Relaxed point defects in Ca2GdO3 (P-3m1)

Each is one defect in a periodic cell, named by the atoms that it adds and removes. Nearby atoms may have rearranged, and its site needn't be the most stable one. Unless it was free, the lattice is the bulk crystal's, which may come from another functional.

One interstitial He atom (Ca16Gd8HeO24, net moment 0.3 μB), relaxed in r2SCAN with the lattice free:
49
Lattice="6.7986 5.8761 -0.0033 -13.5984 0.0014 -0.0008 -0.0001 5.8716 8.4603" pbc="T T T"
Gd -3.388 5.845 -0.004
O -10.195 3.887 1.418
O -6.806 3.917 1.436
O 0.002 3.922 1.439
O -5.064 6.855 1.432
O -1.713 6.861 1.419
O -3.398 3.928 1.45
O 1.71 6.844 1.468
O 5.121 6.842 1.468
Ca -3.391 1.961 2.777
Ca -8.498 4.891 2.841
Ca -5.104 4.895 2.84
Ca -1.681 4.895 2.84
Ca 1.714 4.889 2.84
Ca -6.791 7.841 2.834
Ca 0.006 7.838 2.837
Ca -3.395 7.83 2.852
O -11.887 2.93 4.218
O -8.496 2.928 4.218
O -5.157 2.976 4.195
O -1.629 2.977 4.195
O -10.192 5.8 4.194
O -6.798 5.88 4.225
O -3.392 5.874 4.225
O 0.012 5.881 4.225
He 3.406 7.836 4.963
Ca -10.192 3.908 5.594
Ca -6.796 3.912 5.594
Ca 0.012 3.912 5.592
Ca -3.394 3.985 5.613
Ca -8.438 6.821 5.608
Ca 1.652 6.822 5.609
Ca -5.092 6.862 5.606
Ca -1.695 6.862 5.606
O -11.884 4.909 7
O -8.485 4.91 7.003
O -5.083 4.888 6.989
O -1.689 4.886 6.994
O -6.82 7.84 6.983
O -3.402 7.84 6.966
O 0.014 7.837 6.982
O -10.191 7.836 7.132
Gd -5.095 8.787 8.448
Gd -1.714 8.785 8.449
Gd -6.757 5.883 8.454
Gd -3.381 5.909 8.451
Gd 0.002 5.885 8.457
Gd -8.478 8.826 8.456
Gd 1.67 8.819 8.457

One interstitial H atom (Ca24Gd12HO36, net moment 0.3 μB), relaxed in r2SCAN with the lattice free:
73
Lattice="-0.0041 5.8829 -8.4575 6.7902 11.7514 -0.0068 0.0055 -17.6303 0.0129" pbc="T T T"
O 3.4 3.932 -7.051
O 5.086 6.82 -7.063
O 6.785 15.666 -7.055
O 0.008 -7.817 -7.038
O 1.703 -4.924 -7.031
O 3.412 -1.985 -7.006
O 5.12 0.94 -6.993
O 1.701 0.977 -6.972
O 3.359 9.768 -7.015
O 6.785 9.765 -6.977
O 5.101 12.736 -7.005
O 1.727 6.82 -6.872
Ca 0.019 -9.807 -5.61
Ca 1.706 -6.873 -5.604
Ca 0.008 -3.93 -5.615
Ca 3.394 -3.934 -5.619
Ca 1.702 -0.99 -5.622
Ca 5.096 -0.992 -5.613
Ca 3.4 1.941 -5.615
Ca 1.699 4.885 -5.605
Ca 5.097 4.884 -5.611
Ca 3.398 7.824 -5.609
Ca 5.096 10.765 -5.631
Ca 6.787 13.691 -5.616
O 0.001 -5.889 -4.252
O 1.699 -2.964 -4.251
O 5.091 -2.942 -4.252
O 5.103 2.934 -4.259
O 0.006 -11.768 -4.218
O 1.709 -8.825 -4.22
O 3.397 -5.895 -4.244
O 0.005 -0.01 -4.227
O 3.4 -0.007 -4.225
O 1.702 2.925 -4.229
O 3.406 5.859 -4.232
O 5.099 8.797 -4.248
Ca 3.407 -7.848 -2.854
Ca 1.698 -4.919 -2.855
Ca 5.082 -4.913 -2.863
Ca 0.004 -1.982 -2.874
Ca 3.394 -1.984 -2.877
Ca 6.782 -1.965 -2.866
Ca 5.108 0.981 -2.874
Ca 3.409 3.913 -2.863
Ca 5.102 6.84 -2.86
Ca 1.716 -10.78 -2.849
Ca 0.015 -7.844 -2.849
Ca 1.691 0.972 -2.845
O 0.014 -9.819 -1.457
O 3.396 -9.799 -1.453
O 1.732 -6.872 -1.495
O 3.375 -3.912 -1.489
O 6.658 -3.846 -1.533
O 1.708 -1.16 -1.478
O 3.542 2.017 -1.487
O 5.112 4.895 -1.503
O 6.779 7.829 -1.47
O 1.69 -12.742 -1.419
O 5.124 -6.882 -1.438
O 5.081 -0.974 -1.413
H 1.687 0.969 -0.708
Gd 0.017 -11.743 -0.011
Gd 1.691 -8.791 -0.006
Gd 0.033 -5.912 -0.007
Gd 3.394 -5.878 -0.008
Gd 1.692 -3.013 -0.019
Gd 5.075 -3.004 -0.019
Gd 0.014 0.014 -0.017
Gd 3.364 0.006 -0.019
Gd 1.688 2.896 -0.017
Gd 5.11 2.979 -0.018
Gd 3.447 5.852 -0.017
Gd 5.083 8.777 -0.019

One interstitial F atom (Ca24FGd12O36, net moment 0.4 μB), relaxed in r2SCAN with the lattice free:
73
Lattice="0.0019 5.8971 -8.4867 6.8213 11.7847 -0.008 0.006 -17.6806 0.0074" pbc="T T T"
Gd 1.713 8.833 -8.467
O 1.706 -4.911 -7.084
O 5.166 0.954 -7.058
O 6.808 3.94 -7.06
O 3.431 3.957 -7.098
O 5.12 6.859 -7.079
O 6.812 15.732 -7.118
O 0.03 -2.004 -7.013
O 3.437 -2.01 -7.038
O 1.725 0.963 -7.023
O 1.719 6.855 -7.027
O 3.37 9.794 -6.989
O 5.113 12.802 -7.045
Ca 1.721 -0.986 -5.671
Ca 5.124 -0.994 -5.661
Ca 0.013 1.95 -5.679
Ca 3.412 1.95 -5.678
Ca 1.711 4.897 -5.658
Ca 5.134 10.805 -5.677
Ca 0.011 -9.83 -5.635
Ca 1.72 -6.872 -5.628
Ca 0.013 -3.926 -5.628
Ca 3.42 -3.935 -5.64
Ca 5.124 4.906 -5.632
Ca 3.428 7.855 -5.639
O 1.715 2.939 -4.567
O 1.717 -8.84 -4.266
O 0.004 -5.895 -4.279
O 3.413 -5.903 -4.277
O 1.716 -2.956 -4.266
O 5.121 -2.944 -4.26
O 0.011 -0.01 -4.253
O 5.138 2.938 -4.267
O 3.425 5.889 -4.261
O 5.129 8.834 -4.275
O 0.017 -11.797 -4.246
O 3.436 -0.012 -4.249
Ca 1.736 -10.772 -2.873
Ca 3.433 -7.857 -2.889
Ca 0.025 -7.849 -2.87
Ca 1.706 -4.922 -2.864
Ca 5.088 -4.941 -2.897
Ca 0.007 -1.976 -2.894
Ca 3.411 -1.985 -2.887
Ca 6.79 -1.967 -2.905
Ca 1.716 0.924 -2.916
Ca 5.16 0.975 -2.89
Ca 3.473 3.946 -2.898
Ca 5.137 6.88 -2.878
F 1.721 2.936 -2.172
O 3.427 -9.793 -1.451
O 1.742 -6.9 -1.527
O 5.158 -6.902 -1.466
O 3.4 -3.915 -1.512
O 1.718 -1.028 -1.456
O 5.158 4.933 -1.55
O 6.81 7.874 -1.517
O 0.039 -9.814 -1.424
O 6.533 -4.055 -1.363
O 5.124 -0.985 -1.419
O 1.699 -12.46 -1.328
O 3.708 1.804 -1.343
Gd 0.026 -11.78 -0.002
Gd 1.72 -8.771 -0.012
Gd 0.049 -5.899 -0.019
Gd 3.382 -5.9 -0.019
Gd 1.69 -3.04 -0.032
Gd 5.068 -2.996 -0.014
Gd 0.018 0.004 -0.033
Gd 3.389 0.011 -0.021
Gd 5.122 3.035 -0.008
Gd 3.495 5.852 -0.022
Gd 5.124 8.822 -0.031

One interstitial B atom (BCa24Gd12O36, net moment 0.3 μB), relaxed in r2SCAN with the lattice free:
73
Lattice="0.0342 5.9309 -8.4961 6.8669 11.8776 -0.0165 -0.0716 -17.7751 0.0121" pbc="T T T"
Gd 0.007 -5.998 -8.472
Gd 1.73 -2.96 -8.468
Gd 3.481 0.003 -8.46
Gd 5.204 3.021 -8.488
Gd 3.531 6.012 -8.497
Gd 5.121 8.813 -8.496
Gd 3.464 11.784 -8.497
Gd 5.389 14.693 -8.402
O 0.433 1.741 -7.469
B 1.702 1 -7.246
O 1.711 -4.937 -7.057
O 3.511 -2.071 -7.104
O 5.211 1.001 -7.052
O 3.479 4.028 -7.072
O 6.847 9.772 -7.075
O 6.889 16.101 -7.102
O -0.017 -7.903 -6.957
O 1.778 6.902 -7.034
O 5.215 6.903 -6.986
O 3.489 9.865 -7.03
O 4.94 12.722 -7.036
Ca 0.017 -9.875 -5.627
Ca 1.713 -6.937 -5.618
Ca 0.008 -3.995 -5.609
Ca 3.407 -3.99 -5.59
Ca 1.737 -1.058 -5.583
Ca 5.158 -0.943 -5.61
Ca 3.51 2.017 -5.6
Ca 1.762 4.95 -5.633
Ca 5.173 4.958 -5.628
Ca 3.477 7.896 -5.647
Ca 5.185 10.843 -5.642
Ca 0.031 1.95 -5.387
O -0.004 -11.845 -4.218
O 1.724 -8.909 -4.227
O 0.02 -5.957 -4.223
O 3.422 -5.953 -4.21
O 1.731 -3.001 -4.233
O 5.112 -2.946 -4.233
O 0.011 -0.055 -4.197
O 3.479 -0.014 -4.22
O 1.755 2.994 -4.219
O 5.19 2.974 -4.236
O 3.465 5.94 -4.238
O 5.181 8.876 -4.248
Ca 1.697 -10.871 -2.863
Ca 0.009 -7.938 -2.878
Ca 0.022 -2.006 -2.873
Ca 3.461 -1.961 -2.866
Ca 1.775 0.992 -2.859
Ca 3.451 3.944 -2.869
Ca 5.179 6.908 -2.873
Ca -0.014 -13.813 -2.803
Ca 3.436 -7.926 -2.845
Ca 1.718 -4.973 -2.825
Ca 5.109 -4.952 -2.831
Ca 5.164 0.997 -2.846
O 0 -3.944 -1.572
O -0.057 -15.823 -1.483
O 1.703 -12.799 -1.483
O 1.739 -7.03 -1.488
O 3.471 -3.917 -1.482
O 5.147 -0.973 -1.472
O 1.754 -0.929 -1.462
O 3.422 1.994 -1.521
O 5.135 4.876 -1.491
O 0.046 -9.88 -1.391
O 5.175 -6.966 -1.401
O 3.433 -9.862 -1.341
Gd 1.805 -2.888 -0.075
Gd 6.82 5.807 -0.084
Gd 1.637 -14.796 0.008
Gd 0.066 0.082 -0.001

One interstitial C atom (CCa24Gd12O36, net moment 1.6 μB), relaxed in r2SCAN with the lattice free:
73
Lattice="0.0027 5.9937 -8.5225 6.7873 11.8582 -0.0932 -0.0008 -17.7868 0.1369" pbc="T T T"
Gd 1.7 -2.949 -8.452
Gd 3.419 -0.031 -8.456
Gd 0.017 0.092 -8.471
Gd 5.104 2.921 -8.483
Gd 1.615 2.984 -8.471
Gd 0.012 5.851 -8.507
Gd 5.062 -2.908 -8.439
Gd 3.375 5.799 -8.385
O 3.396 9.954 -7.174
O 6.756 9.954 -7.104
O 5.099 12.848 -7.115
O 6.737 15.824 -7.065
O 0.031 -7.885 -7.033
O 1.732 0.968 -7.004
O 5.087 1.023 -7.025
O 3.442 3.846 -6.998
O 5.144 6.929 -7.029
O 1.642 6.962 -7.05
O 1.712 -4.947 -6.934
O 3.368 -1.934 -6.95
Ca 1.652 4.963 -5.68
Ca 5.148 4.976 -5.68
Ca 3.403 7.954 -5.704
Ca 5.096 10.907 -5.695
Ca 6.787 13.858 -5.719
Ca 1.712 -6.88 -5.569
Ca 0.018 -3.91 -5.599
Ca 3.398 -3.918 -5.591
Ca 1.694 -0.972 -5.587
Ca 5.074 -0.975 -5.595
Ca 3.384 1.984 -5.593
Ca 6.787 1.998 -5.617
O 3.393 6.062 -4.386
O 1.682 3.032 -4.294
O 5.119 3.048 -4.314
O 5.088 8.934 -4.333
O 1.691 -8.848 -4.186
O 0.013 -5.907 -4.2
O 3.402 -5.913 -4.186
O 1.709 -2.956 -4.202
O 5.093 -2.962 -4.181
O 0.006 0.015 -4.216
O 3.395 0.012 -4.214
O 6.775 0.021 -4.218
Ca 3.393 4.239 -3.089
Ca 5.059 1.023 -2.854
Ca 6.787 3.993 -2.892
Ca 5.117 6.99 -2.936
Ca 0.004 -13.826 -2.76
Ca 1.668 -10.791 -2.776
Ca 3.393 -7.895 -2.786
Ca 5.102 -4.951 -2.812
Ca 1.714 -4.927 -2.818
Ca 0.004 -1.984 -2.826
Ca 3.394 -1.973 -2.807
Ca 1.728 0.973 -2.82
O 3.441 2.624 -1.827
O 1.679 -1.105 -1.452
O 6.742 2.011 -1.531
O 5.121 5.031 -1.467
O 6.775 7.871 -1.549
O 3.403 -9.883 -1.444
O 1.692 -6.883 -1.391
O 5.099 -6.916 -1.425
O 3.407 -3.989 -1.37
O 0.024 -15.825 -1.28
O 1.662 -12.812 -1.329
O 5.156 -1.177 -1.337
C 3.423 1.5 -1.058
Gd 1.749 2.926 -0.06
Gd 5.093 2.959 -0.055
Gd 0.03 -11.786 0.077
Gd 3.382 -11.759 0.07

One interstitial N atom (Ca24Gd12NO36, net moment 0.4 μB), relaxed in r2SCAN with the lattice free:
73
Lattice="-0.0054 5.9279 -8.4682 6.8477 11.845 -0.0032 -0.0097 -17.7619 0.0153" pbc="T T T"
Gd 6.814 5.947 -8.442
O 1.683 -4.938 -7.084
O 3.36 3.96 -7.083
O 6.731 3.989 -7.065
O 1.666 6.91 -7.078
O 3.372 9.921 -7.106
O 6.775 9.904 -7.065
O 5.075 12.807 -7.072
O 3.378 -1.978 -6.966
O 1.682 1.005 -7.013
O 5.101 1 -6.997
O 6.81 15.805 -6.999
O 5.092 6.931 -6.8
Ca 6.794 13.829 -5.658
Ca 1.665 -6.883 -5.607
Ca 3.384 -3.931 -5.629
Ca 1.663 -0.963 -5.633
Ca 5.082 -0.984 -5.641
Ca 3.346 1.984 -5.634
Ca 6.786 1.992 -5.624
Ca 1.658 4.95 -5.64
Ca 5.063 4.968 -5.606
Ca 3.388 7.914 -5.626
Ca 6.791 7.929 -5.619
Ca 5.095 10.865 -5.632
O 1.666 -8.841 -4.296
O 3.365 -5.914 -4.27
O 1.66 -2.957 -4.267
O 5.08 -2.979 -4.267
O 3.357 0.001 -4.269
O 1.637 2.993 -4.302
O 5.089 2.998 -4.273
O 6.817 5.945 -4.256
O 6.777 11.847 -4.278
O 6.802 0.026 -4.238
O 3.361 5.954 -4.246
O 5.088 8.914 -4.246
Ca 5.031 1.032 -2.955
Ca 1.667 -10.802 -2.883
Ca 1.668 -4.917 -2.869
Ca 5.072 -4.938 -2.873
Ca 3.359 -1.998 -2.898
Ca 6.768 -1.989 -2.89
Ca 1.639 1.013 -2.881
Ca 3.335 3.967 -2.882
Ca 6.825 4.001 -2.891
Ca 5.104 6.938 -2.884
Ca 6.803 9.882 -2.871
Ca 3.384 -7.871 -2.85
O 3.408 -9.877 -1.451
O 0.292 -9.611 -1.506
O 5.1 -6.884 -1.518
O 1.672 -6.848 -1.493
O 3.346 -3.967 -1.455
O 5.053 -1.398 -1.497
O 1.689 -0.985 -1.455
N 3.089 2.154 -1.456
O 6.793 7.896 -1.508
O 1.628 -12.735 -1.373
O 6.733 -3.961 -1.413
O 5.098 4.978 -1.421
O 5.174 0.943 -0.83
Gd 3.389 0.038 -0.075
Gd 5.083 2.939 -0.071
Gd 1.643 -14.827 -0.038
Gd 3.418 -11.783 -0.025
Gd 1.717 -8.785 -0.014
Gd 5.098 -8.818 -0.009
Gd 3.4 -5.959 -0.004
Gd 6.761 -5.982 -0.017
Gd 0.019 -5.875 -0.021
Gd 1.606 -2.98 -0.024
Gd 5.023 -3.039 -0.021

One interstitial Ni atom (Ca24Gd12NiO36, net moment 0.3 μB), relaxed in r2SCAN with the lattice free:
73
Lattice="0.0376 5.9419 -8.4551 6.8976 11.9142 -0.0091 -0.1262 -17.7987 0.019" pbc="T T T"
Gd 5.212 8.987 -8.454
Gd 3.378 -5.814 -8.438
Gd 5.05 -2.938 -8.437
Gd 0.049 0.018 -8.438
Gd 3.401 0.001 -8.429
Gd 6.78 0.054 -8.415
Gd 1.717 2.949 -8.423
Gd 3.455 5.868 -8.445
O 5.148 7.016 -7.078
O 3.465 9.927 -7.085
O -0.044 -7.886 -7.003
O 1.645 -4.93 -7.022
O 3.395 -1.948 -6.976
O 1.733 1.006 -6.961
O 5.096 1.019 -6.988
O 3.382 3.96 -6.95
O 1.739 6.934 -7.034
O 6.843 9.921 -7.009
O 5.212 12.886 -6.995
O 6.918 15.861 -7.009
Ca 5.163 5.015 -5.678
Ca 3.441 7.976 -5.656
Ca 1.645 -6.893 -5.627
Ca -0.027 -3.952 -5.621
Ca 3.368 -3.927 -5.61
Ca 1.685 -1.016 -5.647
Ca 5.09 -0.968 -5.577
Ca 6.815 2.06 -5.629
Ca 1.712 4.986 -5.614
Ca 5.156 10.916 -5.635
Ca 6.883 13.883 -5.619
Ca 3.412 2.008 -5.538
O 1.675 3.006 -4.274
O 5.195 3.105 -4.254
O 3.455 6.099 -4.325
O 5.163 8.942 -4.26
O 6.79 11.834 -4.297
O 1.64 -8.849 -4.249
O 3.335 -5.908 -4.241
O 1.661 -2.97 -4.223
O 5.083 -2.959 -4.214
O 3.362 -0.078 -4.23
O 6.8 0.079 -4.231
O 6.847 6.011 -4.248
Ca 1.595 -10.789 -2.862
Ca -0.012 -7.874 -2.863
Ca 1.448 0.57 -2.876
Ca 5.083 1.042 -2.873
Ca 3.672 4.433 -2.904
Ca 5.202 7.056 -2.866
Ca 6.829 9.851 -2.858
Ca -0.073 -13.865 -2.8
Ca 3.346 -7.876 -2.849
Ca 1.667 -4.938 -2.849
Ca 5.014 -4.927 -2.844
Ca 3.412 -2.003 -2.836
Ni 2.582 2.489 -2.7
O 3.338 -9.843 -1.494
O 1.687 -6.89 -1.477
O 5.103 -0.915 -1.5
O 1.676 -12.681 -1.441
O 5.066 -6.891 -1.437
O 3.358 -3.978 -1.42
O 6.671 -4.02 -1.445
O -0.02 -3.949 -1.45
O 1.656 -1.104 -1.396
O 6.807 2.05 -1.442
O 5.232 5.05 -1.412
O 3.567 1.945 -1.248
Gd 1.546 -14.83 -0.047
Gd -0.077 -11.905 -0.031
Gd 1.663 -8.847 -0.007
Gd 5.076 -2.9 0.001

One interstitial Co atom (Ca24CoGd12O36, net moment 0.2 μB), relaxed in r2SCAN with the lattice free:
73
Lattice="0.0097 5.8489 -8.4906 6.7815 11.7901 0.0573 0.0266 -17.7005 -0.1083" pbc="T T T"
Gd 0.047 -0.103 -8.516
Gd 1.783 2.826 -8.479
Gd 5.037 2.818 -8.485
Gd 6.806 5.816 -8.483
Gd 3.392 5.872 -8.469
Gd 1.718 8.769 -8.46
Gd 5.045 8.801 -8.472
Gd 3.433 11.668 -8.451
O 3.465 -2.229 -7.179
Co 3.396 0.955 -7.195
O 1.716 -5.005 -7.119
O 0.025 -2.053 -7.078
O 5.319 0.909 -7.089
O 0.022 3.87 -7.086
O 6.754 3.867 -7.06
O 1.511 1.014 -6.961
O 3.386 4.029 -6.981
O 1.685 6.821 -6.967
O 5.127 6.809 -7.027
O 5.115 12.712 -6.997
O 3.376 9.77 -6.948
Ca 0.036 -9.864 -5.681
Ca 1.724 -6.947 -5.698
Ca 0.03 -3.972 -5.688
Ca 3.419 -4.01 -5.695
Ca 1.772 -0.98 -5.701
Ca 5.047 -0.99 -5.705
Ca 1.662 4.916 -5.586
Ca 5.1 4.901 -5.6
Ca 3.405 7.808 -5.624
Ca 5.123 10.75 -5.612
Ca 6.739 13.746 -5.54
Ca 3.347 2.16 -5.268
O 1.731 -8.904 -4.319
O 3.433 -5.977 -4.329
O 0.022 -5.928 -4.314
O 1.736 -2.992 -4.329
O 5.091 -2.969 -4.302
O 0.029 -0.033 -4.263
O 6.774 -0.028 -4.25
O 5.136 2.948 -4.189
O 3.391 5.867 -4.198
O 5.119 8.782 -4.23
O 3.395 -0.004 -4.139
O 1.607 2.982 -4.132
Ca 3.439 -7.966 -3.008
Ca 1.721 -4.954 -2.956
Ca 5.128 -4.958 -2.962
Ca 1.717 -10.847 -2.931
Ca 0.071 -2.018 -2.931
Ca 3.408 -2 -2.898
Ca 6.758 -1.986 -2.864
Ca 6.788 3.891 -2.862
Ca 1.68 0.948 -2.801
Ca 5.102 0.951 -2.826
Ca 5.117 6.836 -2.837
Ca 3.377 3.963 -2.729
O 3.429 -3.97 -1.651
O 1.653 -6.964 -1.621
O 5.284 -7.005 -1.602
O 1.673 -12.762 -1.513
O 3.425 -9.883 -1.516
O 0.07 -3.972 -1.47
O 6.736 -3.956 -1.463
O 3.398 1.944 -1.471
O 5.142 4.906 -1.459
O 1.723 -1.055 -1.438
O 5.088 -1.009 -1.396
O 6.797 1.917 -1.428
Gd 3.459 -6.191 -0.412
Gd 1.696 -8.88 -0.063
Gd 0.07 -0.011 -0.006
Gd 5.123 8.77 0.024
